Relaxed structures: C2/m NbSb2(20-1) on Pnnm InS(010)

4 cells of NbSb2(20-1) on 6 of InS(010), with [1-32] along [100]; the film is strained by +2.0% and −2.3% in the plane and +0.3% along its normal. The learned potential PET-MAD placed the film on the substrate, for up to three pairs of terminations. DFT then relaxed up to 6 Å on each side of the interface, with the rest of the substrate held and the rest of the film rigid, and the same atoms of each slab alone.

The interface (60 In, 24 Nb, 60 S and 48 Sb atoms), relaxed in r2SCAN+rVV10:
192
Lattice="0 8.9754 0 -11.8632 0 0 0 0 53.76" pbc="T T F"
S -9.901 1.839 6.6
S -5.947 1.839 6.6
S -1.993 1.839 6.6
S -9.901 6.327 6.6
S -5.947 6.327 6.6
S -1.993 6.327 6.6
In -7.928 0.785 7.584
In -3.974 0.785 7.584
In -0.019 0.785 7.584
In -7.928 5.273 7.584
In -3.974 5.273 7.584
In -0.019 5.273 7.584
In -7.908 3.924 10.011
In -3.953 3.924 10.011
In 0.001 3.924 10.011
In -7.908 8.412 10.011
In -3.953 8.412 10.011
In 0.001 8.412 10.011
S -9.886 2.329 10.347
S -5.932 2.329 10.347
S -1.977 2.329 10.347
S -9.886 6.816 10.347
S -5.932 6.816 10.347
S -1.977 6.816 10.347
S -7.909 0.085 12.443
S -3.954 0.085 12.443
S 0 0.085 12.443
S -7.909 4.572 12.443
S -3.954 4.572 12.443
S 0 4.572 12.443
In -9.886 1.684 12.804
In -5.932 1.684 12.804
In -1.977 1.684 12.804
In -9.886 6.171 12.804
In -5.932 6.171 12.804
In -1.977 6.171 12.804
In -9.886 2.804 15.354
In -5.932 2.804 15.354
In -1.977 2.804 15.354
In -9.886 7.292 15.354
In -5.932 7.292 15.354
In -1.977 7.292 15.354
S -7.909 4.403 15.715
S -3.954 4.403 15.715
S 0 4.403 15.715
S -7.909 8.891 15.715
S -3.954 8.891 15.715
S 0 8.891 15.715
S -9.886 2.159 17.793
S -5.932 2.159 17.793
S -1.977 2.159 17.793
S -9.886 6.647 17.793
S -5.932 6.647 17.793
S -1.977 6.647 17.793
In -7.909 0.56 18.154
In -3.954 0.56 18.154
In 0 0.56 18.154
In -7.909 5.048 18.154
In -3.954 5.048 18.154
In 0 5.048 18.154
In -7.909 3.928 20.704
In -3.954 3.928 20.704
In 0 3.928 20.704
In -7.909 8.415 20.704
In -3.954 8.415 20.704
In 0 8.415 20.704
S -9.886 2.328 21.065
S -5.932 2.328 21.065
S -1.977 2.328 21.065
S -9.886 6.816 21.065
S -5.932 6.816 21.065
S -1.977 6.816 21.065
S -7.909 0.085 23.143
S -3.954 0.085 23.143
S 0 0.085 23.143
S -7.909 4.572 23.143
S -3.954 4.572 23.143
S 0 4.572 23.143
In -9.886 1.684 23.504
In -5.932 1.684 23.504
In -1.977 1.684 23.504
In -9.886 6.171 23.504
In -5.932 6.171 23.504
In -1.977 6.171 23.504
In -9.886 2.804 26.054
In -5.932 2.804 26.054
In -1.977 2.804 26.054
In -9.886 7.292 26.054
In -5.932 7.292 26.054
In -1.977 7.292 26.054
S -7.909 4.403 26.415
S -3.954 4.403 26.415
S 0 4.403 26.415
S -7.909 8.891 26.415
S -3.954 8.891 26.415
S 0 8.891 26.415
S -5.849 2.146 28.514
S -9.788 2.212 28.481
S -2.02 2.196 28.527
S -5.929 6.613 28.522
S -2.034 6.603 28.513
S -9.957 6.693 28.518
In -11.83 0.726 28.691
In -7.825 0.573 28.839
In -7.986 5.083 28.802
In -3.925 0.432 28.913
In -0.052 5.061 28.871
In -3.992 4.9 28.989
In -11.583 8.769 31.132
In -0.226 3.78 31.402
In -8.291 4.372 31.425
In -7.366 8.476 31.373
S -9.912 2.384 31.748
In -3.409 8.598 31.665
S -6.464 2.573 31.82
In -4.304 4.157 31.883
S -1.336 6.996 31.87
S -1.264 1.497 32.27
S -6.535 6.048 32.304
S -9.666 7.851 32.32
Sb -1.12 4.207 34.105
Sb -9.555 5.314 34.105
Sb -4.035 6.511 34.091
Sb -3.759 0.966 34.203
Sb -10.089 1.873 34.168
Sb -6.995 8.699 34.181
Sb -6.566 3.164 34.265
Sb -0.739 7.598 34.282
Nb -9.79 8.078 34.846
Nb -0.991 1.444 34.857
Nb -3.855 3.733 34.928
Nb -6.799 5.949 34.884
Nb -8.032 1.457 36.122
Nb -11.002 3.657 36.149
Nb -2.083 5.938 36.165
Nb -5.067 8.185 36.187
Sb -5.266 1.965 36.733
Sb -8.272 4.238 36.684
Sb -11.165 6.398 36.712
Sb -2.346 8.714 36.714
Sb -10.803 0.907 37.026
Sb -1.887 3.174 37.051
Sb -4.838 5.442 37.057
Sb -7.827 7.676 37.051
Sb -8.157 1.292 39.089
Sb -11.123 3.536 39.089
Sb -2.226 5.779 39.089
Sb -5.192 8.023 39.089
Sb -1.78 0.32 39.407
Sb -4.745 2.564 39.407
Sb -7.711 4.808 39.407
Sb -10.677 7.052 39.407
Nb -10.898 0.808 40.039
Nb -2.001 3.052 40.039
Nb -4.966 5.296 40.039
Nb -7.932 7.54 40.039
Nb -6.153 0.811 41.208
Nb -9.118 3.055 41.208
Nb -0.221 5.299 41.208
Nb -3.187 7.543 41.208
Sb -3.41 1.302 41.842
Sb -6.376 3.546 41.842
Sb -9.342 5.79 41.842
Sb -0.445 8.033 41.842
Sb -8.898 0.328 42.159
Sb 0 2.572 42.159
Sb -2.966 4.816 42.159
Sb -5.932 7.06 42.159
Sb -6.267 0.69 44.146
Sb -9.233 2.934 44.146
Sb -0.335 5.178 44.146
Sb -3.301 7.422 44.146
Sb -2.853 1.948 44.525
Sb -5.819 4.192 44.525
Sb -8.784 6.436 44.525
Sb -11.75 8.68 44.525
Nb -9.008 0.205 45.062
Nb -0.111 2.449 45.062
Nb -3.076 4.692 45.062
Nb -6.042 6.936 45.062
Nb -4.294 0.171 46.196
Nb -7.259 2.415 46.196
Nb -10.225 4.659 46.196
Nb -1.328 6.903 46.196
Sb -1.512 0.698 46.995
Sb -4.478 2.941 46.995
Sb -7.444 5.185 46.995
Sb -10.41 7.429 46.995
Sb -9.977 1.974 47.242
Sb -1.08 4.218 47.242
Sb -4.045 6.462 47.242
Sb -7.011 8.705 47.242

The strained slab of C2/m NbSb2(20-1) alone (24 Nb and 48 Sb atoms), relaxed in r2SCAN+rVV10:
72
Lattice="0 8.9754 0 -11.8632 0 0 0 0 26.88" pbc="T T F"
Sb -9.978 1.992 6.876
Sb -1.08 4.236 6.876
Sb -4.046 6.479 6.876
Sb -7.012 8.723 6.876
Sb -3.587 1.013 6.99
Sb -6.553 3.257 6.991
Sb -9.519 5.501 6.991
Sb -0.622 7.745 6.991
Nb -0.852 1.525 7.806
Nb -3.818 3.768 7.806
Nb -6.784 6.012 7.806
Nb -9.749 8.256 7.806
Nb -7.998 1.487 8.972
Nb -10.964 3.731 8.972
Nb -2.066 5.975 8.972
Nb -5.032 8.219 8.972
Sb -5.259 2.006 9.49
Sb -8.225 4.25 9.49
Sb -11.191 6.494 9.49
Sb -2.293 8.738 9.49
Sb -10.745 0.998 9.892
Sb -1.848 3.242 9.892
Sb -4.814 5.486 9.892
Sb -7.779 7.73 9.893
Sb -8.126 1.342 11.909
Sb -11.092 3.586 11.909
Sb -2.194 5.83 11.909
Sb -5.16 8.073 11.909
Sb -1.748 0.37 12.228
Sb -4.714 2.614 12.228
Sb -7.68 4.858 12.228
Sb -10.646 7.102 12.228
Nb -10.867 0.859 12.86
Nb -1.969 3.103 12.86
Nb -4.935 5.346 12.86
Nb -7.901 7.59 12.86
Nb -6.121 0.862 14.029
Nb -9.087 3.105 14.029
Nb -0.19 5.349 14.029
Nb -3.155 7.593 14.029
Sb -3.379 1.352 14.663
Sb -6.345 3.596 14.663
Sb -9.31 5.84 14.663
Sb -0.413 8.084 14.663
Sb -8.866 0.379 14.98
Sb -11.832 2.622 14.98
Sb -2.935 4.866 14.98
Sb -5.901 7.11 14.98
Sb -6.235 0.74 16.967
Sb -9.201 2.984 16.967
Sb -0.304 5.228 16.967
Sb -3.27 7.472 16.967
Sb -2.821 1.999 17.346
Sb -5.787 4.242 17.346
Sb -8.753 6.486 17.346
Sb -11.719 8.73 17.346
Nb -8.976 0.255 17.883
Nb -0.079 2.499 17.883
Nb -3.045 4.743 17.883
Nb -6.011 6.987 17.883
Nb -4.262 0.222 19.017
Nb -7.228 2.465 19.017
Nb -10.194 4.709 19.017
Nb -1.296 6.953 19.017
Sb -1.481 0.748 19.816
Sb -4.447 2.992 19.816
Sb -7.412 5.236 19.816
Sb -10.378 7.479 19.816
Sb -9.945 2.024 20.063
Sb -1.048 4.268 20.063
Sb -4.014 6.512 20.063
Sb -6.98 8.755 20.063
